Relaxed point defects in HgCd2O3 (R-3m)

Each is one defect in a periodic cell, named by the atoms that it adds and removes. Nearby atoms may have rearranged, and its site needn't be the most stable one. Unless it was free, the lattice is the bulk crystal's, which may come from another functional.

N in place of one O atom (Cd18Hg9NO26, charge +1, atomic moments summing to 1.6 μB), loosely relaxed in r2SCAN:
54
Lattice="-5.1296 -8.8848 0 5.1296 -8.8848 0 1.7099 -4.936 8.9424" pbc="T T T"
Hg 0.002 -17.769 0.018
Hg 0 -5.92 0.006
N 0.017 -17.776 2.042
O -1.687 -14.836 1.978
O 1.709 -14.828 1.981
O -3.429 -11.824 1.981
O 0.007 -11.845 1.974
O 3.444 -11.829 1.986
O -1.728 -8.879 1.983
O 1.75 -8.877 1.983
O 0.004 -5.92 1.997
Cd 0 -13.812 3.145
Cd 3.415 -13.818 3.143
Cd -1.702 -10.863 3.14
Cd 1.705 -10.861 3.145
Cd 0.005 -7.904 3.137
Cd 1.721 -4.935 3.13
Cd 1.75 -16.755 3.187
Cd 5.13 -10.908 3.193
Cd 3.383 -7.872 3.199
O 1.695 -18.751 4.447
O -0.007 -15.799 4.454
O 3.402 -15.8 4.452
O -1.725 -12.838 4.465
O 1.715 -12.835 4.459
O 5.126 -12.821 4.465
O -0.003 -9.862 4.459
O 3.42 -9.867 4.462
O 1.714 -6.913 4.469
Cd -0.004 -17.764 5.8
Cd -1.711 -14.794 5.801
Cd 1.708 -14.797 5.799
Cd -3.413 -11.846 5.797
Cd 0.001 -11.841 5.783
Cd 3.406 -11.845 5.805
Cd -1.704 -8.884 5.794
Cd 1.701 -8.889 5.803
Cd 0.009 -5.917 5.794
O 1.712 -16.779 6.936
O 0 -13.814 6.945
O 3.427 -13.826 6.943
O -1.712 -10.854 6.942
O 5.129 -10.862 6.938
O -0.007 -7.885 6.946
O 3.412 -7.889 6.943
O 1.702 -10.859 6.958
O 1.709 -4.927 6.98
Hg 0.005 -19.745 8.928
Hg -1.71 -16.777 8.932
Hg 1.713 -16.779 8.926
Hg 0.003 -13.813 8.933
Hg 3.438 -13.817 8.932
Hg -1.707 -10.855 8.93
Hg 0.008 -7.885 8.934

N in place of one O atom (Cd18Hg9NO26, charge +3), loosely relaxed in r2SCAN:
54
Lattice="-5.1296 -8.8848 0 5.1296 -8.8848 0 1.7099 -4.936 8.9424" pbc="T T T"
Hg 0.016 -5.954 0.003
Hg 3.383 -5.925 0.108
Hg 5.029 -8.775 0.246
Hg 1.762 -3.103 0.225
O 0.037 -11.59 1.746
O 1.916 -14.872 1.78
O -1.59 -8.793 1.872
O 3.502 -11.799 1.989
O 1.771 -8.808 1.988
O 0.141 -5.896 1.993
O -1.552 -14.757 2.102
O 0.026 -17.643 2.236
O -3.281 -11.914 2.217
Cd 0.361 -13.576 2.581
Cd 1.867 -16.789 3.07
Cd 3.543 -13.808 3.082
Cd 1.78 -10.786 3.09
Cd -1.643 -10.706 3.053
Cd 5.174 -10.858 3.19
Cd 0.049 -7.869 3.151
Cd 3.348 -7.869 3.246
Cd 1.756 -5.029 3.284
O 1.778 -12.833 4.321
O 3.362 -15.778 4.404
O -0.009 -9.957 4.401
O -0.536 -14.9 4.486
N -1.154 -13.774 4.451
O -3.416 -9.882 4.47
O 3.431 -9.814 4.537
O 0.072 -3.982 4.539
O 1.673 -6.971 4.624
Cd 1.717 -14.729 5.69
Cd 0.06 -11.932 5.666
Cd -1.737 -8.921 5.75
Cd 3.37 -11.873 5.792
Cd -0.1 -5.948 5.848
Cd -0.071 -17.911 5.87
Cd -3.584 -11.83 5.886
Cd 1.636 -8.984 5.862
Cd -2.1 -15.004 6.363
O 1.586 -16.739 6.7
O -1.72 -11.014 6.724
O -0.129 -13.926 6.84
O 3.323 -13.836 6.953
O 1.616 -10.966 6.954
O -0.085 -7.947 6.951
O 4.994 -10.92 7.069
O 3.378 -8.115 7.163
O 1.471 -4.845 7.19
Hg 1.665 -16.644 8.691
Hg -1.617 -10.967 8.717
Hg 0.025 -13.786 8.833
Hg 3.408 -13.796 8.941
Hg -0.002 -7.899 8.941

N in place of one O atom (Cd18Hg9NO26, atomic moments summing to 0.8 μB), loosely relaxed in r2SCAN:
54
Lattice="-5.1296 -8.8848 0 5.1296 -8.8848 0 1.7099 -4.936 8.9424" pbc="T T T"
Hg 1.707 -14.816 0.012
Hg 0.004 -11.847 0.004
Hg -1.712 -8.885 0.008
Hg -0.004 -5.92 0.002
N -0.013 -17.765 1.993
O -1.721 -14.764 1.98
O 1.699 -14.834 2.003
O -3.407 -11.85 1.983
O 0.009 -11.846 1.991
O 3.434 -11.832 1.981
O -1.718 -8.882 1.998
O 1.68 -8.887 1.971
O -0.014 -5.916 1.989
Cd 1.709 -10.854 3.15
Cd -0.006 -7.895 3.15
Cd 3.404 -7.879 3.119
Cd 1.704 -4.931 3.15
Cd 1.719 -16.79 3.179
Cd -0.007 -13.817 3.159
Cd 3.411 -13.816 3.153
Cd -1.706 -10.862 3.154
Cd 5.147 -10.868 3.157
O 5.125 -12.818 4.449
O 0.014 -15.783 4.484
O 3.409 -15.797 4.46
O -1.706 -12.826 4.477
O 1.712 -12.828 4.465
O -3.401 -9.877 4.496
O 0.002 -9.869 4.474
O 3.422 -9.881 4.468
O 1.717 -6.915 4.453
Cd 0.006 -17.766 5.784
Cd -1.705 -14.806 5.79
Cd 1.712 -14.803 5.796
Cd -3.411 -11.846 5.799
Cd 0.004 -11.842 5.793
Cd 3.421 -11.84 5.788
Cd -1.702 -8.884 5.799
Cd 1.72 -8.884 5.781
Cd 0.011 -5.918 5.781
O 3.432 -13.82 6.935
O 5.132 -10.858 6.946
O 0.009 -7.891 6.943
O 3.424 -7.9 6.946
O 1.715 -4.937 6.93
O 1.716 -16.781 6.958
O 0.004 -13.816 6.961
O -1.702 -10.857 6.968
O 1.712 -10.856 6.955
Hg -0.007 -19.723 8.934
Hg -1.701 -16.786 8.936
Hg 3.409 -13.822 8.925
Hg 0.009 -7.888 8.932
Hg 1.705 -4.94 8.927

N in place of one O atom (Cd18Hg9NO26, charge +2, atomic moments summing to 2.5 μB), relaxed in r2SCAN:
54
Lattice="-5.1296 -8.8848 0 5.1296 -8.8848 0 1.7099 -4.936 8.9424" pbc="T T T"
Hg -1.707 -14.791 0.041
Hg -3.4 -11.86 0.033
Hg -0.016 -11.853 0.026
O 1.749 -14.814 1.943
O 0.026 -17.769 1.957
O -1.69 -14.787 2.039
O -3.381 -11.865 2.033
O -0.015 -11.857 2.027
O 3.44 -11.863 1.986
O -1.684 -8.868 1.95
O 1.714 -8.875 1.992
O 0.014 -5.933 1.986
Cd 1.719 -16.783 3.133
Cd 0.085 -13.866 3.094
Cd 3.431 -13.827 3.14
Cd 1.733 -10.858 3.117
Cd -1.709 -10.779 3.103
Cd 5.129 -10.848 3.132
Cd 0.007 -7.897 3.141
Cd 3.442 -7.919 3.13
Cd 1.665 -4.972 3.12
O -0.002 -15.776 4.469
N -1.706 -12.834 4.467
O 1.682 -12.837 4.46
O -3.409 -9.892 4.465
O -0.015 -9.892 4.462
O 3.414 -9.876 4.481
O -1.696 -6.907 4.454
O 1.732 -6.891 4.473
O 0.036 -3.946 4.475
Cd -0.001 -17.77 5.801
Cd -1.703 -14.888 5.831
Cd 1.718 -14.82 5.802
Cd -3.497 -11.802 5.84
Cd 0.052 -11.811 5.815
Cd 3.417 -11.842 5.795
Cd -1.725 -8.864 5.805
Cd 1.711 -8.886 5.794
Cd -0.015 -5.926 5.818
O -0.031 -13.802 6.901
O 3.407 -13.805 6.949
O -1.722 -10.881 6.896
O 1.705 -10.85 6.948
O 0.004 -7.909 6.943
O 1.733 -4.926 6.907
O 1.692 -16.784 6.977
O 5.099 -10.854 6.992
O 3.402 -7.915 6.983
Hg -3.396 -13.813 8.908
Hg -0.012 -13.805 8.9
Hg 3.418 -13.809 8.941
Hg -1.705 -10.875 8.894
Hg 1.714 -10.858 8.938
Hg 0.01 -7.909 8.935

N in place of one O atom (Cd50Hg25NO74, charge -1), relaxed in r2SCAN:
150
Lattice="-8.5494 -4.936 8.9424 0 9.872 8.9424 -8.5494 4.936 -8.9424" pbc="T T T"
Hg -8.553 4.934 -8.933
N -8.549 4.941 -6.949
O -10.292 3.93 -4.437
O -6.806 3.931 -4.437
O -8.549 6.949 -4.438
Cd -13.68 1.975 -3.155
Cd -10.257 1.984 -3.161
Cd -6.841 1.984 -3.161
Cd -3.417 1.975 -3.155
Cd -11.961 4.935 -3.161
Cd -8.548 4.938 -3.193
Cd -5.136 4.936 -3.162
Cd -10.253 7.893 -3.162
Cd -6.844 7.893 -3.162
Cd -8.549 10.862 -3.155
O -11.977 2.958 -1.981
O -8.549 2.97 -1.987
O -5.12 2.958 -1.982
O -10.253 5.921 -1.988
O -6.844 5.921 -1.987
O -8.549 8.895 -1.982
Hg -10.248 0.005 -0.007
Hg -6.847 0.006 -0.007
Hg -11.966 2.965 0.005
Hg -8.548 2.97 -0.001
Hg -5.131 2.964 0.004
Hg -10.254 5.923 -0.002
Hg -6.843 5.923 -0.001
Hg -3.428 5.93 -0.007
Hg -8.549 8.883 0.004
Hg -5.128 8.876 -0.007
O -13.613 -0.01 1.983
O -10.244 0.003 1.981
O -6.852 0.004 1.981
O -3.484 -0.01 1.98
O -15.366 3.025 1.983
O -11.955 2.971 1.994
O -8.548 2.967 1.989
O -5.141 2.97 1.993
O -1.733 3.023 1.982
O -13.671 5.936 1.981
O -10.256 5.924 1.989
O -6.841 5.924 1.989
O -3.428 5.934 1.981
O -11.973 8.875 1.981
O -8.549 8.873 1.993
O -5.126 8.874 1.981
O -10.299 11.8 1.981
O -6.799 11.799 1.982
Cd -15.408 0.976 3.071
Cd -1.69 0.976 3.071
Cd -8.55 12.861 3.071
Cd -11.959 0.99 3.153
Cd -8.548 0.989 3.151
Cd -5.136 0.99 3.152
Cd -13.673 3.957 3.153
Cd -10.255 3.953 3.152
Cd -6.842 3.952 3.152
Cd -3.425 3.955 3.153
Cd -11.968 6.912 3.15
Cd -8.549 6.909 3.152
Cd -5.129 6.912 3.151
Cd -10.261 9.867 3.152
Cd -6.837 9.866 3.153
O -13.692 1.968 4.45
O -8.55 10.879 4.45
O -11.957 -0.988 4.471
O -8.549 -0.984 4.467
O -5.14 -0.988 4.47
O -10.256 1.979 4.472
O -6.841 1.979 4.472
O -3.405 1.967 4.45
O -15.384 4.947 4.471
O -11.965 4.939 4.472
O -8.549 4.938 4.473
O -5.133 4.938 4.473
O -1.714 4.946 4.471
O -13.677 7.898 4.466
O -10.257 7.897 4.471
O -6.841 7.897 4.472
O -3.421 7.897 4.468
O -11.976 10.852 4.47
O -5.122 10.851 4.471
Cd -8.548 -2.973 5.796
Cd -10.258 -0.004 5.79
Cd -6.839 -0.004 5.79
Cd -11.978 2.958 5.78
Cd -8.549 2.962 5.79
Cd -5.12 2.957 5.78
Cd -13.683 5.927 5.789
Cd -10.26 5.926 5.79
Cd -6.838 5.925 5.79
Cd -3.415 5.926 5.79
Cd -15.4 8.892 5.796
Cd -11.974 8.889 5.789
Cd -8.549 8.898 5.78
Cd -5.125 8.889 5.79
Cd -1.699 8.892 5.796
O -10.258 -1.972 6.945
O -6.839 -1.972 6.947
O -11.972 0.99 6.946
O -5.125 0.989 6.946
O -13.679 3.946 6.946
O -10.263 3.948 6.946
O -6.835 3.947 6.945
O -3.418 3.945 6.946
O -15.388 6.911 6.946
O -8.549 6.916 6.946
O -1.71 6.91 6.945
O -13.679 9.873 6.947
O -10.257 9.876 6.946
O -6.842 9.876 6.946
O -3.42 9.872 6.945
O -8.548 0.99 6.95
O -11.967 6.911 6.95
O -5.131 6.911 6.95
Hg -10.261 -1.957 8.936
Hg -6.836 -1.955 8.937
Hg -8.549 0.996 8.94
Hg -5.121 0.995 8.935
Hg -10.261 3.948 8.935
Hg -6.837 3.949 8.935
Hg -3.42 3.94 8.935
Hg -15.375 6.901 8.936
Hg -11.962 6.907 8.939
Hg -8.548 6.912 8.935
Hg -5.134 6.909 8.939
Hg -1.724 6.9 8.935
Hg -13.663 9.867 8.937
Hg -3.435 9.865 8.935
O -8.55 0.996 10.927
O -10.259 3.949 10.922
O -6.84 3.95 10.922
O -11.962 6.906 10.926
O -8.549 6.91 10.922
O -5.136 6.908 10.926
Cd -8.55 -0.99 12.09
Cd -10.261 1.975 12.091
Cd -6.838 1.976 12.09
Cd -11.97 4.935 12.09
Cd -8.55 4.936 12.093
Cd -5.129 4.936 12.09
Cd -13.681 7.899 12.09
Cd -10.258 7.899 12.09
Cd -6.84 7.9 12.09
Cd -3.417 7.9 12.089
O -8.549 2.955 13.391
O -10.265 5.927 13.391
O -6.832 5.928 13.391
O -8.55 4.937 15.852

Ag in place of one Hg atom (AgCd18Hg8O27, charge +1), loosely relaxed in r2SCAN:
54
Lattice="-5.1296 -8.8848 0 5.1296 -8.8848 0 1.7099 -4.936 8.9424" pbc="T T T"
Hg 1.665 -14.911 0.039
Hg -3.46 -11.752 0.045
Hg -1.77 -8.878 0.046
Hg -1.69 -14.857 0.081
Hg 0.008 -11.847 0.057
Hg 0.005 -5.925 0.053
Hg -1.671 -2.98 0.087
Ag 4.192 -9.074 1.029
O 2.055 -8.964 1.949
O 1.668 -14.897 2.043
O -3.459 -11.776 2.046
O 0.008 -11.822 2.048
O 0.022 -5.96 2.05
O -1.707 -14.835 2.082
O 3.484 -11.865 2.089
O -1.716 -8.873 2.05
Cd 3.41 -13.868 3.204
Cd 0.008 -13.805 3.194
Cd -1.707 -10.855 3.209
Cd 1.724 -10.876 3.212
Cd 0.012 -7.902 3.213
Cd 1.702 -4.901 3.198
Cd 1.758 -16.781 3.253
Cd 5.148 -10.923 3.304
Cd 3.374 -7.78 3.415
O 1.67 -18.725 4.474
O 0.024 -15.828 4.499
O 3.436 -15.796 4.546
O -1.723 -12.835 4.543
O 1.718 -12.824 4.497
O 0.041 -9.828 4.493
O 3.479 -9.831 4.47
O 5.173 -12.864 4.606
O 1.661 -6.866 4.587
Cd 1.682 -14.821 5.834
Cd 0.014 -11.847 5.846
Cd 3.415 -11.825 5.842
Cd 0.015 -17.78 5.915
Cd -1.721 -14.76 5.93
Cd -3.395 -11.875 5.932
Cd -1.69 -8.877 5.874
Cd 1.691 -8.867 5.897
Cd -0.008 -5.905 5.923
O 3.338 -13.793 6.939
O 1.727 -16.789 7.01
O 0.018 -13.813 6.993
O 5.134 -10.886 7.03
O -1.69 -10.849 6.985
O 1.715 -10.842 7
O -0.005 -7.872 7.043
O 3.419 -7.882 6.994
O 1.791 -4.921 7.262
O -2.795 -13.717 8.64
Hg 3.325 -13.805 8.916

Ag in place of one Hg atom (AgCd18Hg8O27, charge +2, atomic moments summing to 0.9 μB), loosely relaxed in r2SCAN:
54
Lattice="-5.1296 -8.8848 0 5.1296 -8.8848 0 1.7099 -4.936 8.9424" pbc="T T T"
Hg 1.696 -14.844 0.022
Hg -3.421 -11.808 0.043
Hg 0.007 -11.847 0.043
Hg -1.714 -8.866 0.042
Hg -1.672 -14.87 0.076
Hg 0.018 -5.908 0.07
Hg -1.687 -2.99 0.07
Ag 4.098 -9.162 1.178
O 1.686 -14.863 2.015
O -3.448 -11.783 2.039
O 0.011 -11.823 2.036
O -1.708 -8.859 2.04
O 1.957 -8.903 1.99
O -1.687 -14.862 2.075
O 3.487 -11.816 2.07
O 0.025 -5.932 2.069
Cd 1.769 -16.758 3.227
Cd 0.019 -13.797 3.179
Cd 3.409 -13.839 3.191
Cd 1.712 -10.869 3.215
Cd -1.689 -10.844 3.183
Cd 0.023 -7.894 3.202
Cd 1.721 -4.904 3.186
Cd 5.16 -10.944 3.317
Cd 3.35 -7.768 3.452
O 1.682 -18.717 4.448
O 0.044 -15.825 4.471
O 3.427 -15.789 4.521
O 1.728 -12.822 4.497
O 0.04 -9.822 4.5
O 3.487 -9.83 4.462
O 5.193 -12.859 4.634
O -1.734 -12.837 4.559
O 1.673 -6.827 4.64
Cd 1.68 -14.816 5.832
Cd -3.39 -11.798 5.834
Cd 0.028 -11.834 5.841
Cd 0.02 -17.781 5.905
Cd -1.67 -14.771 5.88
Cd 3.409 -11.826 5.861
Cd -1.691 -8.878 5.852
Cd 1.693 -8.873 5.905
Cd -0.08 -5.93 5.861
O 1.728 -16.792 6.995
O 0 -13.804 6.991
O 3.34 -13.802 6.959
O -1.711 -10.873 6.97
O 5.165 -10.909 7.023
O 1.718 -10.838 7.018
O -0.01 -7.86 7.031
O 3.427 -7.867 6.988
O 1.773 -4.949 7.409
O -2.87 -13.963 8.666
Hg 3.3 -13.785 8.936

Ag in place of one Hg atom (AgCd50Hg24O75, charge -1), relaxed in r2SCAN:
150
Lattice="-8.5494 -4.936 8.9424 0 9.872 8.9424 -8.5494 4.936 -8.9424" pbc="T T T"
O -8.549 4.937 -6.931
O -10.273 3.941 -4.441
O -6.826 3.942 -4.44
O -8.549 6.925 -4.44
Cd -13.684 1.971 -3.152
Cd -10.258 1.976 -3.155
Cd -6.84 1.976 -3.154
Cd -3.414 1.972 -3.152
Cd -11.967 4.936 -3.155
Cd -8.549 4.936 -3.157
Cd -5.131 4.936 -3.153
Cd -10.258 7.896 -3.154
Cd -6.84 7.896 -3.153
Cd -8.549 10.865 -3.153
O -11.972 2.959 -1.986
O -8.55 2.961 -1.98
O -5.126 2.959 -1.986
O -10.259 5.923 -1.98
O -6.839 5.923 -1.979
O -8.55 8.889 -1.986
Hg -13.738 0.001 0
Hg -10.266 0 0
Hg -6.833 0 -0.001
Hg -3.361 -0.001 0
Ag -0.001 0 0
Hg -1.679 2.909 0
Hg -11.977 2.957 0.001
Hg -8.55 2.961 0.006
Hg -5.123 2.956 0.001
Hg -10.26 5.923 0.006
Hg -6.84 5.923 0.006
Hg -3.416 5.916 0
Hg -8.551 8.893 0.001
Hg -5.134 8.892 0
Hg -6.87 11.898 0
O -13.675 -0.002 1.994
O -10.26 0.001 1.989
O -6.84 0.001 1.988
O -3.425 -0.002 1.992
O -15.389 2.968 1.994
O -11.969 2.963 1.99
O -8.55 2.961 1.995
O -5.132 2.963 1.99
O -1.71 2.967 1.993
O -13.679 5.923 1.989
O -10.261 5.924 1.995
O -6.84 5.924 1.994
O -3.421 5.922 1.988
O -11.969 8.885 1.988
O -8.551 8.883 1.99
O -5.132 8.885 1.988
O -10.264 11.844 1.992
O -6.836 11.844 1.993
Cd -15.419 0.97 3.121
Cd -11.978 0.984 3.15
Cd -5.121 0.984 3.149
Cd -1.681 0.97 3.12
Cd -13.686 3.943 3.15
Cd -3.414 3.942 3.148
Cd -10.258 9.881 3.149
Cd -6.842 9.881 3.148
Cd -8.55 12.868 3.12
Cd -8.55 0.982 3.155
Cd -10.262 3.947 3.153
Cd -6.838 3.947 3.153
Cd -11.974 6.913 3.155
Cd -8.55 6.913 3.153
Cd -5.126 6.912 3.153
O -11.968 -0.985 4.472
O -8.549 -0.99 4.471
O -5.131 -0.985 4.471
O -13.681 1.974 4.472
O -10.259 1.974 4.472
O -6.839 1.974 4.471
O -3.418 1.973 4.471
O -15.386 4.936 4.472
O -11.97 4.936 4.472
O -8.549 4.936 4.471
O -5.129 4.936 4.471
O -1.712 4.935 4.47
O -13.681 7.899 4.471
O -10.26 7.898 4.471
O -6.84 7.898 4.471
O -3.418 7.898 4.47
O -11.968 10.857 4.471
O -8.55 10.862 4.471
O -5.131 10.857 4.47
Cd -8.549 -2.996 5.822
Cd -10.257 -0.009 5.794
Cd -6.841 -0.009 5.793
Cd -11.973 2.96 5.789
Cd -8.549 2.959 5.79
Cd -5.125 2.959 5.788
Cd -13.685 5.93 5.794
Cd -10.261 5.925 5.79
Cd -6.837 5.925 5.789
Cd -3.413 5.929 5.792
Cd -15.418 8.902 5.822
Cd -11.978 8.888 5.794
Cd -8.549 8.89 5.788
Cd -5.121 8.888 5.792
Cd -1.68 8.902 5.821
O -10.263 -1.972 6.95
O -6.834 -1.972 6.95
O -10.259 3.948 6.948
O -6.838 3.948 6.948
O -15.389 6.905 6.95
O -8.548 6.911 6.948
O -1.709 6.904 6.949
O -13.674 9.875 6.95
O -3.424 9.874 6.949
O -11.967 0.987 6.954
O -8.548 0.989 6.953
O -5.13 0.987 6.954
O -3.42 3.949 6.953
O -13.678 3.95 6.954
O -11.967 6.91 6.952
O -5.13 6.91 6.952
O -10.259 9.871 6.954
O -6.839 9.871 6.953
Hg -6.869 -2.025 8.943
Hg -8.548 0.979 8.942
Hg -5.133 0.981 8.943
Hg -10.259 3.949 8.936
Hg -6.839 3.949 8.936
Hg -3.417 3.955 8.942
Hg -11.976 6.916 8.941
Hg -8.549 6.911 8.936
Hg -5.122 6.915 8.941
Hg -1.681 6.962 8.942
O -8.549 0.983 10.928
O -10.26 3.949 10.922
O -6.839 3.949 10.922
O -11.973 6.913 10.928
O -8.55 6.911 10.922
O -5.127 6.913 10.928
Cd -8.55 -0.993 12.095
Cd -10.259 1.976 12.095
Cd -6.841 1.976 12.097
Cd -11.968 4.936 12.095
Cd -8.55 4.936 12.099
Cd -5.131 4.936 12.097
Cd -13.685 7.901 12.095
Cd -10.259 7.896 12.097
Cd -6.841 7.896 12.097
Cd -3.415 7.901 12.094
O -8.55 2.947 13.383
O -10.273 5.931 13.383
O -6.826 5.931 13.383
O -8.55 4.935 15.873

C in place of one O atom (CCd18Hg9O26), loosely relaxed in r2SCAN:
54
Lattice="-5.1296 -8.8848 0 5.1296 -8.8848 0 1.7099 -4.936 8.9424" pbc="T T T"
Hg -1.747 -8.956 0.026
Hg 1.679 -8.951 0.006
Hg -3.401 -6.015 0.023
Hg 0.009 -5.973 0.03
Hg -1.578 -2.951 0.036
Hg -3.299 -12.014 0.519
C -0.266 -17.636 1.634
O -4.497 -9.587 1.711
O 1.694 -14.936 2.016
O -1.744 -14.771 1.987
O 0.067 -11.898 1.967
O 3.517 -11.83 2.029
O 1.683 -8.964 1.989
O -1.723 -8.932 2.026
O 0.011 -5.964 2.023
Cd 3.406 -13.868 3.123
Cd -1.648 -10.891 3.101
Cd 0.006 -13.87 3.154
Cd 1.728 -10.903 3.184
Cd 0.039 -7.964 3.165
Cd 3.407 -7.916 3.172
Cd 1.735 -5.009 3.199
Cd 1.814 -16.794 3.318
Cd 5.092 -11.001 3.4
O -1.679 -12.782 4.332
O -3.43 -9.924 4.423
O 1.788 -7.033 4.433
O 0.011 -4.068 4.398
O 0.074 -15.836 4.493
O 1.744 -12.892 4.473
O 0.018 -9.918 4.501
O 3.425 -9.943 4.509
O -1.638 -6.963 4.506
Cd -3.33 -11.827 5.719
Cd 0.018 -6.017 5.739
Cd 1.741 -14.836 5.832
Cd 0.018 -11.907 5.786
Cd -1.607 -8.941 5.844
Cd -0.014 -17.787 5.911
Cd -1.623 -15.013 5.892
Cd 3.412 -11.913 5.85
Cd 1.82 -8.916 5.919
O 1.787 -4.974 6.53
O 1.8 -16.845 6.924
O 5.175 -10.94 6.92
O 0.022 -13.861 6.975
O 3.462 -13.883 6.951
O -1.661 -10.909 6.975
O 1.706 -10.94 6.981
O 0.076 -7.923 6.992
O 3.493 -7.991 7.146
Hg 6.439 -13.475 8.465
Hg 1.786 -16.844 8.916
Hg 5.09 -10.807 8.929

C in place of one O atom (CCd18Hg9O26, charge +2), loosely relaxed in r2SCAN:
54
Lattice="-5.1296 -8.8848 0 5.1296 -8.8848 0 1.7099 -4.936 8.9424" pbc="T T T"
Hg 3.313 -5.823 0.059
Hg 1.608 -2.951 0.555
O 1.735 -14.842 1.797
O -0.033 -17.742 1.888
O 3.394 -11.826 1.936
O 1.677 -8.839 1.924
O -1.758 -8.7 1.879
O -0.199 -6.006 1.876
O -0.152 -11.861 1.962
O -1.791 -14.668 2.062
Cd 0.158 -13.916 2.944
Cd -1.718 -10.603 2.916
Cd 1.427 -5.077 2.955
Cd 1.648 -16.766 3.108
Cd 3.356 -13.81 3.077
Cd 1.68 -10.824 3.059
Cd 5.081 -10.808 3.064
Cd -0.015 -7.903 3.142
Cd 3.393 -7.881 3.101
O -2.205 -12.604 4.165
O -3.404 -9.958 4.299
O 0.031 -3.917 4.336
O -0.032 -15.779 4.415
O 3.387 -15.78 4.406
O 1.667 -12.83 4.364
O -0.023 -9.91 4.392
O 3.429 -9.845 4.436
O 1.723 -6.854 4.445
C -1.272 -13.154 4.643
Cd 3.412 -11.835 5.688
Cd -1.73 -8.879 5.719
Cd 1.726 -14.829 5.753
Cd 0.172 -11.749 5.815
Cd 1.75 -8.803 5.825
Cd -0.008 -5.904 5.757
Cd -0.138 -17.706 5.865
Cd -3.671 -11.681 5.872
Cd -1.707 -15.028 5.997
O -1.722 -10.929 6.754
O 1.746 -4.843 6.824
O 1.682 -16.827 6.894
O 0.022 -13.792 6.861
O 3.42 -13.776 6.873
O 1.784 -10.795 6.875
O -0.045 -7.886 6.885
O 4.967 -10.784 7.015
O 3.374 -7.919 7.199
Hg -3.426 -13.776 8.833
Hg -0.002 -13.75 8.844
Hg -1.718 -10.89 8.751
Hg 1.664 -10.847 8.848
Hg 1.61 -16.805 8.89
Hg 5.099 -16.759 8.88
Hg 3.409 -13.779 8.871

C in place of one O atom (CCd18Hg9O26, charge -1, atomic moments summing to 0.6 μB), relaxed in r2SCAN:
54
Lattice="-5.1296 -8.8848 0 5.1296 -8.8848 0 1.7099 -4.936 8.9424" pbc="T T T"
Hg -1.689 -14.8 0.001
Hg 0.021 -11.853 0.015
Hg -3.392 -11.843 0.004
Hg -1.717 -8.893 0.032
Hg -3.414 -5.955 0.039
Hg 0.005 -5.932 0.016
C -0.03 -17.785 1.924
O 1.718 -14.827 2.029
O -1.721 -14.733 1.99
O -3.363 -11.893 1.994
O 3.413 -11.871 1.979
O 0.027 -11.849 2.001
O -1.695 -8.896 2.024
O 1.664 -8.906 1.972
O -0.003 -5.93 2.001
Cd 5.163 -10.857 3.108
Cd 3.434 -7.891 3.08
Cd 1.695 -16.818 3.165
Cd 0.006 -13.827 3.167
Cd 3.422 -13.826 3.163
Cd -1.695 -10.873 3.166
Cd 1.727 -10.86 3.161
Cd 0.005 -7.911 3.162
Cd 1.718 -4.94 3.17
O 1.751 -6.95 4.421
O 0 -3.922 4.423
O 0.03 -15.769 4.525
O -1.668 -12.822 4.479
O 1.722 -12.835 4.481
O -3.368 -9.889 4.531
O 0.016 -9.885 4.491
O 3.408 -9.901 4.505
O -1.703 -6.924 4.47
Cd 0.013 -17.778 5.774
Cd -1.683 -14.819 5.789
Cd 1.724 -14.812 5.805
Cd 0.016 -11.854 5.81
Cd -3.398 -11.849 5.796
Cd 3.439 -11.845 5.789
Cd -1.688 -8.899 5.812
Cd 1.739 -8.894 5.787
Cd 0.019 -5.931 5.755
O 1.722 -4.953 6.815
O 3.446 -13.826 6.93
O 5.144 -10.862 6.949
O 0.028 -7.9 6.94
O 1.726 -16.793 6.97
O 0.023 -13.823 6.984
O -1.685 -10.869 6.992
O 1.724 -10.87 6.971
O 3.443 -7.913 6.952
Hg 3.433 -13.834 8.925
Hg 0.017 -7.893 8.933
Hg 1.7 -4.956 8.86

C in place of one O atom (CCd18Hg9O26, charge +1, atomic moments summing to 0.8 μB), loosely relaxed in r2SCAN:
54
Lattice="-5.1296 -8.8848 0 5.1296 -8.8848 0 1.7099 -4.936 8.9424" pbc="T T T"
Hg -1.74 -8.97 0.002
Hg 1.666 -8.969 0.035
Hg -3.378 -6.005 0.019
Hg 0.022 -5.993 0.029
Hg -1.58 -2.966 0.044
Hg -3.343 -12.004 0.509
C -0.326 -17.55 1.585
O 0.545 -18.361 1.767
O 1.697 -14.946 2.009
O -1.743 -14.788 1.988
O 0.069 -11.896 1.955
O 3.527 -11.84 2.036
O 1.745 -8.956 2.02
O -1.716 -8.946 2.001
O 0.021 -5.985 2.024
Cd 0.014 -13.871 3.146
Cd 3.411 -13.884 3.118
Cd -1.626 -10.897 3.104
Cd 1.74 -10.917 3.19
Cd 0.041 -7.974 3.165
Cd 3.368 -7.879 3.225
Cd 1.726 -4.994 3.184
Cd 1.858 -16.794 3.325
Cd 5.102 -11.04 3.394
O -1.682 -12.807 4.341
O 0.046 -15.883 4.423
O -3.428 -9.944 4.379
O 0.003 -4.082 4.432
O 1.756 -12.907 4.479
O 0.037 -9.914 4.502
O 3.457 -9.898 4.472
O -1.632 -6.971 4.517
O 1.776 -6.993 4.473
Cd -3.315 -11.807 5.693
Cd 0.009 -6.028 5.748
Cd 1.748 -14.847 5.83
Cd 0.031 -11.912 5.786
Cd -0.022 -17.8 5.897
Cd -1.626 -15.014 5.896
Cd 3.423 -11.933 5.852
Cd -1.599 -8.944 5.855
Cd 1.815 -8.931 5.932
O 1.773 -4.948 6.569
O 1.783 -16.855 6.907
O 5.184 -10.961 6.932
O 0.02 -13.88 6.95
O 3.47 -13.898 6.987
O 1.728 -10.957 6.979
O -1.653 -10.917 6.971
O 0.078 -7.926 7.002
O 3.491 -7.992 7.145
Hg 6.421 -13.406 8.44
Hg 1.774 -16.842 8.904
Hg 5.07 -10.765 8.931
